Relaxed structures: amorphous Hf79Si21 oxynitride with 7% N

A learned potential made each cell by melting and quenching, and DFT then relaxed it at 0 K.

A cell of the glass, with its volume free (Hf26N4O60Si7), relaxed in r2SCAN+rVV10:
97
Lattice="10.6094 0 0 0 10.6094 0 0 0 10.6094" pbc="T T T"
N 2.656 0.586 0.068
O 8.247 4.531 0.252
O 9.491 2.198 0.568
Hf 0.666 1.039 0.718
O 1.316 3.04 0.678
O 9.086 9.651 0.674
Hf 6.96 9.957 1.004
Hf 3.155 9.364 1.066
Hf 5.3 4.38 1.169
O 6.063 8.218 1.152
Hf 9.956 4.116 1.346
O 1.059 9.578 1.286
O 4.905 10.576 1.281
O 3.254 4.826 1.526
N 4.356 2.569 1.575
Si 10.174 9.258 1.878
O 6.771 3.007 2.132
O 3.041 7.237 2.226
O 10.03 7.732 2.201
O 0.835 5.3 2.327
Hf 2.601 2.982 2.482
O 6.103 5.514 2.635
Si 2.415 5.746 2.624
O 1.077 1.616 2.705
O 7.117 0.209 2.803
O 8.856 5.254 2.808
O 9.879 10.417 2.928
Hf 5.449 1.454 2.977
O 3.118 9.407 3.135
O 9.298 2.826 3.455
O 7.124 7.958 3.615
O 3.474 1.631 3.739
Hf 7.566 3.951 3.709
Hf 10.2 6.472 3.704
Si 6.147 6.674 3.78
O 2.769 4.584 3.867
Si 3.197 7.893 3.86
O 1.843 6.774 4.132
Hf 10.369 1.272 4.225
O 4.658 7.19 4.18
O 5.83 2.751 4.547
O 5.2 10.448 4.475
Hf 7.039 9.645 4.67
Hf 3.201 0.033 4.862
O 6.802 5.744 4.981
O 10.539 4.976 5.104
O 10.064 7.829 5.11
O 1.123 10.438 5.075
O 8.708 0.114 5.212
O 1.333 2.796 5.423
O 2.993 8.629 5.393
O 7.859 3.23 5.685
Hf 1.825 5.072 5.74
Si 6.392 2.571 6.093
Hf 0.926 8.638 6.106
O 9.946 1.754 6.436
O 6.375 1.016 6.516
N 6.985 8.735 6.494
O 3.06 1.049 6.648
Hf 9.604 3.847 6.612
Si 2.236 2.455 6.727
Si 9.193 0.364 6.756
O 1.792 6.811 6.756
O 3.119 3.831 6.875
Hf 6.759 6.713 6.924
O 8.64 5.639 7.015
O 10.13 9.7 7.207
O 5.82 3.486 7.263
O 4.725 6.137 7.29
O 0.639 4.517 7.585
O 2.064 9.102 7.884
Hf 6.244 10.091 7.917
O 8.267 0.371 8.108
O 1.492 2.16 8.183
Hf 3.218 7.396 8.154
O 5.05 8.415 8.215
O 8.801 3.475 8.477
Hf 4.66 4.477 8.544
Hf 2.312 0.295 8.668
O 4.477 0.348 8.718
N 7.108 6.44 8.912
O 2.782 5.596 8.988
Hf 8.962 5.706 9.049
O 9.823 7.54 9.111
Hf 9.337 9.391 9.199
Hf 1.598 4.056 9.351
O 0.296 0.096 9.528
O 3.481 3.106 9.499
O 7.203 9.181 9.56
Hf 7.878 2.716 10.043
O 5.903 3.345 10.001
Hf 5.731 7.525 9.962
O 3.523 8.143 10.152
O 0.037 5 10.258
O 5.003 5.683 10.281
O 6.731 1.001 10.395
Hf 4.636 1.552 10.383

A cell of the glass, with its volume free (Hf26N4O60Si7), relaxed in r2SCAN+rVV10:
97
Lattice="10.6091 0 0 0 10.6091 0 0 0 10.6091" pbc="T T T"
O 4.199 2.555 0.12
O 7.425 6.17 0.105
O 7.645 9.423 0.187
O 1.951 8.072 0.309
O 1.785 3.685 0.373
O 4.224 5.346 0.359
Hf 0.194 2.536 0.464
N 5.303 7.935 0.523
O 9.332 0.779 0.576
O 5.701 0.483 0.806
O 9.81 6.593 1.17
Si 7.751 3.449 1.341
O 9.363 3.871 1.343
O 2.005 10.582 1.41
Hf 3.824 0.935 1.518
Hf 5.749 6.047 1.614
Hf 3.169 4.277 1.858
Hf 0.952 7.412 1.908
Hf 6.18 9.385 1.876
O 7.614 2.13 2.239
O 7.298 4.769 2.241
O 1.847 5.719 2.346
O 0.273 1.827 2.355
Hf 9.064 0.792 2.602
O 2.927 2.441 2.68
N 10.46 9.502 2.723
O 4.504 10.067 2.837
O 4.707 4.902 2.881
Si 1.436 10.069 2.866
Hf 9.223 5.326 2.984
O 2.226 8.604 3.048
N 5.61 7.502 3.08
O 7.825 9.886 3.096
O 8.236 7.209 3.351
O 10.576 6.855 3.73
O 0.076 4.166 3.825
O 1.892 0.407 4.071
Hf 3.982 8.372 4.075
Hf 1.261 2.37 4.165
Hf 9.352 8.667 4.209
O 9.662 1.418 4.501
O 3.048 6.628 4.491
Hf 6.708 6.866 4.701
O 8.17 5.079 4.774
Hf 1.288 5.644 4.754
O 2.465 4.002 4.867
O 6.367 8.729 5.295
O 7.186 1.656 5.419
O 5.664 3.943 5.501
O 4.568 1.611 5.583
Si 8.652 1.053 5.736
O 0.106 8.536 5.803
Hf 4.039 5.021 5.896
N 3.504 9.21 5.926
O 8.755 10.033 5.901
Si 5.886 2.435 6.036
O 5.157 6.687 5.995
O 1.479 1.793 6.159
O 10.377 5.261 6.317
Si 8.757 5.411 6.258
O 8.392 7.04 6.298
Hf 3.248 0.637 6.622
O 2.065 6.245 6.656
Hf 1.831 8.321 6.855
Hf 5.333 8.643 6.997
O 9.182 1.812 7.079
O 8.061 4.581 7.433
Hf 9.236 8.627 7.522
O 6.121 2.412 7.693
O 4.07 4.518 7.753
O 1.504 10.353 7.76
O 4.905 10.451 7.827
Hf 0.47 1.666 7.958
O 7.182 8.893 7.955
O 1.296 3.541 8.223
Hf 0.745 5.549 8.209
O 0.343 7.602 8.157
O 3.463 1.866 8.29
Hf 7.921 2.965 8.612
O 5.199 7.256 8.563
O 2.907 8.481 8.611
O 9.566 10.155 8.891
Hf 3.104 3.663 9.247
O 7.36 0.974 9.311
O 9.722 2.574 9.338
O 2.334 5.72 9.345
O 8.824 7.544 9.322
Hf 5.202 1.127 9.356
O 9.863 5.21 9.53
Hf 6.789 7.865 9.673
O 1.16 1.19 9.847
Hf 1.927 9.896 9.838
Hf 3.678 7.143 9.94
Si 8.476 0.022 10.023
O 3.684 10.578 10.213
O 7.178 3.433 10.439
Si 9.043 6.3 10.352

A cell of the glass, with its volume free (Hf28N6O61Si7), relaxed in r2SCAN+rVV10:
102
Lattice="10.7508 0 0 0 10.7508 0 0 0 10.7508" pbc="T T T"
O 1.78 7.481 0.049
O 7.381 9.299 0.182
O 10.289 6.603 0.256
O 8.754 1.225 0.387
O 4.136 5.615 0.384
N 7.251 5.752 0.379
Hf 5.852 10.716 0.355
O 4.364 1.584 0.459
O 0.819 2.644 0.518
O 4.114 9.696 0.71
Hf 10.725 4.614 0.809
Hf 3.723 7.588 0.797
Hf 0.007 0.804 0.99
O 6.891 3.373 1.222
O 10.391 9.518 1.21
Hf 2.767 2.642 1.292
O 2.134 0.572 1.511
O 5.499 7.486 1.732
Hf 5.768 5.556 1.798
O 8.739 7.66 1.761
Hf 0.417 7.803 1.78
Hf 8.37 9.692 1.952
Si 3.077 10.081 1.965
O 1.723 4.5 2.072
N 6.666 0.373 2.166
Hf 8.047 2.053 2.34
N 2.355 8.607 2.318
O 4.092 3.924 2.415
O 9.691 3.363 2.468
O 10.493 5.809 2.579
O 9.461 0.591 2.653
O 3.59 6.375 2.961
Si 2.966 4.902 3.117
O 1.424 2.277 3.248
O 4.056 10.232 3.294
O 6.923 5.779 3.596
Hf 8.815 6.756 3.609
O 7.773 8.869 3.71
Hf 0.191 4.071 3.835
O 10.421 8.083 3.782
Hf 5.677 0.51 4.148
O 4.682 2.129 4.197
Hf 3.453 8.239 4.178
O 7.574 1.745 4.315
O 0.854 10.578 4.371
Si 1.059 1.378 4.546
N 2.331 4.494 4.657
O 9.721 5.285 4.879
O 1.876 7.177 4.875
O 5.152 7.71 4.953
O 10.443 2.2 5.098
Si 8.044 9.005 5.31
Hf 6.233 6.196 5.545
Hf 0.606 8.841 5.462
Hf 3.724 3.14 5.608
O 2.225 1.617 5.704
O 5.285 4.387 5.729
N 8.093 7.369 5.725
O 9.44 9.802 5.654
O 7.093 10.326 5.687
Hf 8.771 1.095 5.842
O 2.613 9.265 5.765
O 4.619 0.068 5.904
Hf 1.8 5.821 6.382
O 7.582 4.972 6.693
Hf 9.304 5.945 6.863
O 0.206 7.288 6.857
Hf 2.812 0.096 7.034
O 0.304 4.695 7.062
N 7.481 1.858 7.163
O 4.794 2.182 7.193
Hf 5.943 0.202 7.448
Hf 6.383 3.575 7.426
O 2.833 4.238 7.399
O 0.846 10.039 7.433
O 5.138 6.335 7.506
O 5.819 9.007 7.651
O 9.07 0.058 8.043
O 2.362 6.645 8.154
O 2.295 1.704 8.341
O 10.159 2.538 8.269
Si 5.636 7.627 8.416
O 4.135 0.046 8.549
Hf 1.152 3.372 8.533
Si 10.449 10.124 8.628
O 9.403 6.195 8.818
O 5.064 3.947 8.947
O 7.119 7.309 8.886
Hf 8.584 1.799 9.136
Hf 3.773 5.438 9.137
Hf 4.123 2.087 9.231
O 7.404 3.528 9.229
Hf 0.578 6.956 9.185
O 10.133 8.655 9.245
O 6.356 0.982 9.421
O 4.486 7.544 9.581
O 0.2 0.336 9.825
O 0.992 4.968 9.78
O 2.907 3.462 10.128
Hf 8.36 7.349 10.381
O 9.202 3.784 10.677
Si 7.627 4.189 10.725

A cell of the glass, with its volume free (Hf26N4O60Si7), relaxed in r2SCAN+rVV10:
97
Lattice="10.6857 0 0 0 10.6857 0 0 0 10.6857" pbc="T T T"
N 3.334 8.62 0.037
O 6.721 4.381 0.128
Hf 8.365 5.762 0.086
O 5.502 0.13 0.153
O 2.247 1.807 0.348
Hf 0.562 2.899 0.307
O 2.051 4.568 0.289
Hf 3.744 3.228 0.443
O 6.396 8.298 0.549
Hf 3.197 6.711 0.703
Hf 3.218 10.536 0.893
O 9.774 1.709 1.149
O 9.609 6.795 1.34
Hf 0.412 8.296 1.547
O 4.244 1.698 1.746
O 8.629 4.48 1.738
O 9.606 9.826 1.705
O 4.486 4.54 1.805
O 0.335 3.637 2.129
O 7.137 6.356 2.051
O 1.86 9.82 2.184
Hf 6.57 4.386 2.332
O 6.954 2.368 2.422
O 4.406 7.046 2.405
O 1.959 7.276 2.436
O 4.482 9.769 2.406
Hf 6.138 8.114 2.515
O 7.079 9.973 2.7
Hf 5.693 0.811 2.821
Hf 9.102 2.733 2.785
Hf 9.054 6.245 3.282
O 10.105 8.051 3.433
Hf 3.101 8.659 3.534
Si 0.79 4.066 3.642
Hf 3.836 5.365 3.642
O 2.385 4.031 3.708
Hf 8.927 9.686 3.686
O 8.864 1.035 3.887
O 8.014 4.274 3.955
O 0.032 5.443 3.951
O 7.64 7.771 4.095
O 5.647 4.896 4.184
O 10.56 2.875 4.304
O 5.3 8.523 4.493
O 5.037 1.01 4.663
O 3.215 6.918 4.684
O 2.37 9.74 5.004
O 10.453 10.143 5.235
Si 6.677 8.444 5.323
O 7.57 9.826 5.462
Hf 9.857 1.426 5.693
Hf 7.078 4.277 5.818
Si 1.081 9.403 5.946
O 8.177 5.912 6.029
O 1.046 7.826 6.12
Si 4.996 1.606 6.169
O 8.549 2.978 6.226
O 5.461 3.119 6.158
O 2.055 4.795 6.314
Hf 2.74 6.677 6.614
N 0.79 2.245 6.656
O 6.655 7.918 6.848
Si 1.107 3.823 7.142
O 4.646 6.01 7.051
O 6.034 0.74 7.165
O 3.659 1.374 7.168
N 9.049 0.871 7.526
O 1.282 10.088 7.476
O 9.135 8.674 7.586
Hf 7.768 10.091 7.56
O 10.41 4.571 7.65
Hf 8.52 6.866 7.717
O 3.544 8.262 7.81
Hf 1.707 1.277 8.173
O 7.283 4.06 8.221
Hf 9.061 2.824 8.26
O 1.642 6.72 8.327
Hf 5.193 7.175 8.488
O 1.736 3.503 8.696
Hf 4.864 0.728 8.843
O 5.861 9.422 8.81
O 7.147 6.686 9.188
Hf 2.013 8.627 9.153
O 3.038 0.086 9.381
O 0.028 1.548 9.446
O 9.657 6.497 9.365
Hf 0.717 5.465 9.478
N 5.004 2.666 9.592
Si 6.583 3.316 9.564
O 7.732 2.135 9.685
O 4.345 6.064 9.918
O 7.962 10.017 9.89
O 9.839 4.117 10.119
O 0.506 9.569 10.346
Si 6.449 9.588 10.339
Hf 9.653 0.113 10.605
O 1.244 7.099 10.67

A cell of the glass, with its volume free (Hf26N4O60Si7), relaxed in r2SCAN+rVV10:
97
Lattice="10.7464 0 0 0 10.7464 0 0 0 10.7464" pbc="T T T"
O 9.926 1.344 0.391
O 7.639 2.589 0.387
O 1.671 0.738 0.457
Si 3.702 8.485 0.549
O 7.534 6.738 0.73
O 6.197 0.145 0.763
O 5.787 4.546 0.886
O 2.142 8.362 0.9
O 0.588 6.161 1.319
Hf 9.321 3.221 1.375
Hf 0.093 10.322 1.421
O 8.722 10.241 1.479
O 4.143 1.234 1.591
Hf 9.351 6.768 1.687
O 4.489 8.642 2.042
Hf 2.264 1.887 2.053
O 0.586 3.282 2.148
O 3.08 3.714 2.092
Hf 4.872 4.692 2.544
O 8.813 4.948 2.516
Hf 5.437 10.656 2.578
Hf 1.62 5.158 2.707
N 10.379 8.707 2.665
O 3.342 6.091 2.808
O 0.649 0.796 2.909
O 9.041 2.405 3.347
N 5.946 6.268 3.338
Si 5.254 7.753 3.317
O 6.429 8.954 3.303
Hf 8.425 9.45 3.321
O 7.004 0.62 3.485
O 8.444 7.359 3.458
O 6.239 3.699 3.696
O 2.091 8.97 3.679
O 0.736 6.62 3.906
Si 0.657 8.25 3.927
O 3.979 10.716 4.018
Hf 7.68 5.611 4.137
O 2.321 2.069 4.171
Hf 0.185 2.436 4.183
Hf 7.321 2.288 4.571
O 0.781 4.354 4.624
Si 3.307 9.364 4.64
N 4.462 8.15 4.823
O 9.305 10.37 4.773
O 8.2 4.013 5.421
O 0.434 8.316 5.571
Hf 3.317 1.321 5.716
O 5.287 1.811 5.681
Hf 0.469 5.969 5.907
O 9.149 6.443 5.893
O 6.84 7.353 5.904
O 10.373 1.933 5.983
O 2.8 9.979 6.084
Si 5.438 8.192 6.245
Hf 9.523 0.18 6.62
N 7.862 1.478 6.557
O 5.862 9.716 6.642
O 2.124 6.627 6.814
Si 8.225 7.413 6.801
O 2.382 2.496 6.908
O 8.748 8.957 7.014
Hf 8.928 3.283 7.193
Hf 6.078 0.806 7.268
Hf 1.564 8.635 7.332
O 10.546 4.703 7.4
O 4.77 7.52 7.524
O 0.608 10.499 7.68
O 3.528 4.331 8.011
O 4.085 1.216 8.058
O 0.054 7.693 8.295
Si 3.25 2.755 8.354
O 7.573 3.775 8.444
O 7.965 7.039 8.37
O 10.186 2.427 8.611
Hf 3.636 6.23 8.581
O 9.084 0.121 8.88
O 2.51 8.078 8.978
O 5.612 5.546 9.141
Hf 9.219 8.787 9.107
O 6.414 1.186 9.246
Hf 0.552 4.124 9.168
Hf 0.444 0.881 9.443
O 1.889 2.548 9.357
O 1.839 5.644 9.646
O 4.366 2.84 9.805
Hf 6.192 3.754 9.897
O 7.367 9.129 9.888
Hf 6.533 7.229 9.951
O 0.146 9.646 10.203
Hf 1.004 7.39 10.303
Hf 4.665 0.851 10.36
O 3.971 9.804 10.412
O 4.481 7.271 10.53
Hf 7.962 0.596 10.584
O 10.009 4.33 10.607
O 9.752 7.514 10.612

A cell of the glass, with its volume free (Hf26N4O60Si7), relaxed in r2SCAN+rVV10:
97
Lattice="10.7461 0 0 0 10.7461 0 0 0 10.7461" pbc="T T T"
Si 0.732 8.495 0.118
O 3.549 1.324 0.352
Hf 3.616 9.89 0.386
Hf 5.47 2.328 0.466
Hf 7.583 0.098 0.621
O 7.693 8.723 0.618
O 9.6 0.812 0.915
O 9.941 5.411 1.031
O 2.515 4.303 1.133
Hf 5.805 5.608 1.082
O 3.934 6.308 1.104
O 10.236 7.975 1.062
O 1.733 9.22 1.2
O 5.762 0.43 1.403
Hf 2.358 2.345 1.763
O 6.09 3.726 1.839
Si 10.352 6.662 2.03
O 3.507 10.192 2.343
O 1.113 6.543 2.516
O 6.716 6.684 2.555
Hf 7.912 8.39 2.582
O 8.205 10.382 2.585
O 1.097 1.206 2.724
O 4.253 2.032 2.799
Hf 2.797 5.559 2.807
Hf 10.02 0.548 2.9
O 5.966 8.97 2.861
O 9.415 7.073 3.297
O 3.405 7.593 3.322
Hf 2.099 9.129 3.386
Hf 5.039 10.717 3.437
O 2.27 3.576 3.473
O 4.774 5.314 3.512
O 0.045 9.574 3.58
Hf 5.404 3.399 3.852
O 6.417 1.378 4.031
Hf 5.286 7.371 3.965
O 9.235 1.639 4.433
O 3.134 10.254 4.739
Si 7.667 1.919 4.913
O 8.316 9.034 4.861
N 7.225 3.56 4.977
O 2.38 5.368 5.006
O 1.369 7.901 5.004
Si 2.49 3.723 5.096
O 5.392 9.403 5.112
Hf 10.213 8.504 5.257
O 4.061 3.357 5.473
O 6.591 7.217 5.62
O 4.159 6.982 5.843
O 1.363 3.033 6.001
O 10.667 10.288 6.246
O 7.772 0.979 6.291
Hf 7.045 9.283 6.419
Hf 2.181 6.761 6.541
Hf 3.93 9.878 6.597
Hf 7.826 4.443 6.704
Hf 9.85 1.326 6.765
O 8.897 6.129 6.794
Si 5.468 6.882 6.787
O 9.537 3.338 6.907
O 0.809 5.547 7.146
O 5.671 10.739 7.228
O 5.96 5.458 7.348
O 10.669 8 7.286
O 2.771 0.512 7.362
O 2.524 8.627 7.373
O 5.432 8.226 7.705
O 6.679 3.227 7.849
Hf 0.73 3.766 7.809
Si 9.302 7.248 7.918
N 8.064 8.39 7.977
Hf 1.061 9.882 8.025
N 0.547 1.464 8.306
Hf 4.727 3.994 8.268
O 3.51 5.842 8.281
O 2.721 3.416 8.366
O 8.847 0.948 8.495
Hf 6.758 1.248 8.454
O 4.802 1.985 9.052
Hf 2.614 1.543 9.185
O 9.622 6.48 9.338
O 9.605 3.787 9.593
Hf 6.632 8.237 9.641
O 2.466 10.258 9.572
O 6.712 10.294 9.602
O 0.984 4.885 9.738
O 0.066 9.406 9.705
Hf 9.992 1.844 9.986
O 4.799 4.322 10.242
Si 10.186 5.208 10.167
Hf 2.814 5.673 10.212
O 6.722 6.338 10.295
O 1.679 7.318 10.266
N 7.277 1.957 10.467
O 4.807 8.549 10.453
O 1.172 2.123 10.733
